Relaxed surfaces of TlSb2Ni14Nb4 (I4/mmm)

Miller indices refer to the conventional cell with roughly a = 3.6 Å, c = 46.6 Å. A slab's termination, or an adsorbate's site, needn't be the most stable one. Unless it was free, the lattice is the bulk crystal's, which may come from another functional.

A (103) slab (12 Nb, 42 Ni, 6 Sb and 3 Tl atoms), relaxed in r2SCAN:
63
Lattice="3.6147 0 0 -1.8073 23.8733 0 0 0 26.9253" pbc="T T F"
Ni 1.807 4.657 7.275
Nb 0 6.33 7.707
Sb 1.807 2.327 8.324
Ni 1.807 7.859 8.308
Ni 0 9.693 8.673
Ni 0 4.023 8.877
Ni 1.807 11.53 9.262
Ni 1.807 5.665 9.435
Nb 0 13.244 9.595
Tl 1.807 22.832 9.908
Ni 0 7.386 9.955
Ni 1.807 14.931 10.162
Nb 1.807 9.271 10.335
Ni 0 16.724 10.534
Ni 1.807 3.415 10.643
Ni 0 11.06 10.893
Ni 1.807 18.429 10.898
Sb 0 20.085 10.974
Nb 0 5.162 11.188
Ni 1.807 12.806 11.336
Ni 1.807 6.942 11.649
Ni 0 14.514 11.826
Sb 1.807 1.221 11.988
Ni 0 8.742 12.107
Nb 1.807 16.355 12.226
Ni 0 2.93 12.444
Ni 1.807 10.54 12.605
Ni 0 18.142 12.691
Ni 1.807 4.644 12.892
Nb 0 12.306 13.106
Ni 0 6.478 13.362
Tl 1.807 22.231 13.463
Ni 1.807 14.112 13.563
Nb 1.807 8.283 13.82
Ni 0 15.946 14.033
Ni 1.807 2.447 14.234
Ni 0 10.05 14.321
Ni 1.807 17.66 14.482
Nb 0 4.234 14.699
Ni 1.807 11.848 14.818
Sb 0 19.369 14.937
Ni 1.807 6.075 15.099
Ni 0 13.647 15.276
Ni 0 7.784 15.589
Nb 1.807 15.428 15.737
Sb 1.807 0.504 15.952
Ni 0 2.161 16.027
Ni 1.807 9.529 16.032
Ni 0 17.174 16.282
Ni 1.807 3.866 16.392
Nb 0 11.319 16.591
Ni 0 5.659 16.763
Ni 1.807 13.203 16.97
Tl 1.807 21.631 17.017
Nb 1.807 7.345 17.331
Ni 0 14.924 17.49
Ni 0 9.06 17.664
Ni 1.807 16.567 18.048
Ni 1.807 10.896 18.252
Ni 0 12.73 18.617
Sb 0 18.263 18.602
Nb 1.807 14.26 19.218
Ni 0 15.932 19.651

A (118) slab (20 Nb, 70 Ni, 10 Sb and 5 Tl atoms), relaxed in r2SCAN with the first 51 atoms held:
105
Lattice="5.1119 0 0 2.556 25.3981 0 0 0 28.6484" pbc="T T F"
Ni 1.278 6.729 11.66
Ni 3.834 6.729 11.66
Nb 5.112 16.729 11.869
Ni 2.556 16.798 11.899
Tl 2.556 23.34 11.984
Ni 5.112 4.485 12.069
Nb 2.556 4.554 12.1
Ni 3.834 14.553 12.309
Ni 6.39 14.553 12.309
Ni 1.278 2.357 12.53
Ni 3.834 2.357 12.53
Ni 2.556 12.346 12.734
Nb 5.112 12.329 12.727
Sb 2.556 0.198 12.976
Ni 1.278 10.127 13.154
Ni 3.834 10.127 13.154
Sb 2.556 20.056 13.332
Ni 2.556 7.908 13.575
Nb 5.112 7.924 13.582
Ni 3.834 17.896 13.779
Ni 6.39 17.896 13.779
Ni 1.278 5.7 14
Ni 3.834 5.7 14
Nb 2.556 15.7 14.209
Ni 5.112 15.769 14.239
Tl 5.112 22.311 14.324
Ni 2.556 3.456 14.409
Nb 5.112 3.525 14.439
Ni 3.834 13.524 14.648
Ni 6.39 13.524 14.648
Ni 1.278 1.328 14.87
Ni 3.834 1.328 14.87
Nb 2.556 11.3 15.067
Ni 5.112 11.317 15.074
Sb 2.556 24.567 15.316
Ni 1.278 9.098 15.494
Ni 3.834 9.098 15.494
Sb 5.112 19.027 15.672
Nb 2.556 6.895 15.922
Ni 5.112 6.879 15.914
Ni 3.834 16.867 16.118
Ni 6.39 16.867 16.118
Ni 1.278 4.671 16.34
Ni 3.834 4.671 16.34
Nb 5.112 14.671 16.549
Ni 2.556 14.74 16.579
Ni 5.112 2.427 16.749
Tl 2.556 21.283 16.664
Nb 2.556 2.496 16.779
Ni 1.278 12.496 16.988
Ni 3.834 12.496 16.988
Ni 5.112 6.816 7.511
Nb 2.556 6.823 7.551
Ni 1.25 4.747 7.756
Ni 3.862 4.747 7.756
Sb 2.556 2.65 8.036
Ni 2.556 10.006 8.998
Nb 5.112 10.024 9.03
Ni 1.272 7.88 9.357
Ni 3.84 7.88 9.357
Tl 5.112 25.137 9.556
Ni 2.556 5.613 9.716
Nb 5.112 5.668 9.696
Ni 1.28 3.477 10.118
Ni 3.832 3.477 10.118
Ni 3.821 15.5 10.127
Ni 6.403 15.5 10.127
Nb 2.556 13.324 10.43
Ni 5.112 13.409 10.385
Sb 5.112 1.365 10.585
Ni 1.266 11.189 10.803
Ni 3.846 11.189 10.803
Sb 5.112 20.874 11.054
Nb 2.556 8.997 11.246
Ni 5.112 8.977 11.252
Ni 3.808 18.86 11.5
Ni 6.416 18.86 11.5
Ni 1.25 0.365 17.15
Ni 3.862 0.365 17.15
Nb 5.112 10.234 17.408
Ni 2.556 10.269 17.382
Sb 5.112 23.753 17.595
Ni 1.296 8.084 17.782
Ni 3.816 8.084 17.782
Sb 2.556 17.865 18.061
Nb 5.112 5.871 18.226
Ni 2.556 5.772 18.377
Ni 1.262 3.677 18.53
Ni 3.85 3.677 18.53
Ni 3.836 15.753 18.532
Ni 6.387 15.753 18.532
Ni 5.112 13.625 18.938
Nb 2.556 13.57 18.954
Tl 5.112 19.459 19.112
Ni 1.269 11.374 19.271
Ni 3.843 11.374 19.271
Nb 2.556 9.258 19.699
Ni 5.112 9.192 19.767
Ni 1.282 7.125 19.99
Ni 3.83 7.125 19.99
Sb 5.112 16.542 20.624
Ni 3.807 14.444 20.912
Ni 6.417 14.444 20.912
Nb 5.112 12.347 21.098
Ni 2.556 12.378 21.128

A (101) slab (12 Nb, 42 Ni, 6 Sb and 3 Tl atoms), relaxed in r2SCAN with the first 23 atoms held:
63
Lattice="3.6147 0 0 -1.8073 23.3196 0 0 0 25.2611" pbc="T T F"
Ni 0 18.791 10.664
Tl 1.807 23.039 10.994
Ni 1.807 3.968 11.324
Nb 0 5.8 11.466
Ni 1.807 7.609 11.607
Ni 0 9.453 11.75
Ni 1.807 11.31 11.895
Nb 0 13.148 12.038
Ni 1.807 15.01 12.182
Ni 0 16.894 12.329
Ni 1.807 18.651 12.465
Sb 0 20.442 12.605
Sb 1.807 2.037 12.987
Ni 0 3.828 13.126
Ni 1.807 5.585 13.263
Ni 0 7.469 13.409
Nb 1.807 9.331 13.554
Ni 0 11.17 13.697
Ni 1.807 13.026 13.841
Ni 0 14.87 13.984
Nb 1.807 16.679 14.125
Ni 0 18.511 14.267
Tl 1.807 22.759 14.598
Tl 1.807 23.03 7.585
Ni 1.807 4.556 7.726
Nb 0 6.284 7.84
Ni 1.807 7.897 8.162
Ni 0 9.765 8.184
Ni 1.807 11.68 8.425
Nb 0 13.42 8.433
Ni 1.807 15.198 8.694
Sb 0 20.458 8.724
Ni 0 17.041 8.756
Ni 1.807 18.798 8.846
Sb 1.807 2.459 9.197
Ni 0 4.222 9.435
Ni 1.807 5.937 9.666
Ni 0 7.741 9.858
Nb 1.807 9.655 9.901
Ni 0 11.513 10.115
Ni 1.807 13.316 10.226
Ni 0 15.083 10.397
Nb 1.807 16.959 10.48
Ni 1.807 3.69 14.926
Nb 0 5.516 15.114
Ni 1.807 7.393 15.199
Ni 0 9.164 15.365
Ni 1.807 10.966 15.476
Nb 0 12.823 15.69
Ni 1.807 14.736 15.733
Ni 0 16.536 15.923
Ni 1.807 18.253 16.147
Sb 0 20.015 16.37
Ni 0 3.635 16.688
Sb 1.807 1.972 16.789
Ni 1.807 5.415 16.831
Ni 0 7.28 16.901
Nb 1.807 9.059 17.157
Ni 0 10.799 17.166
Ni 1.807 12.712 17.407
Ni 0 14.581 17.432
Nb 1.807 16.195 17.744
Ni 0 17.929 17.85
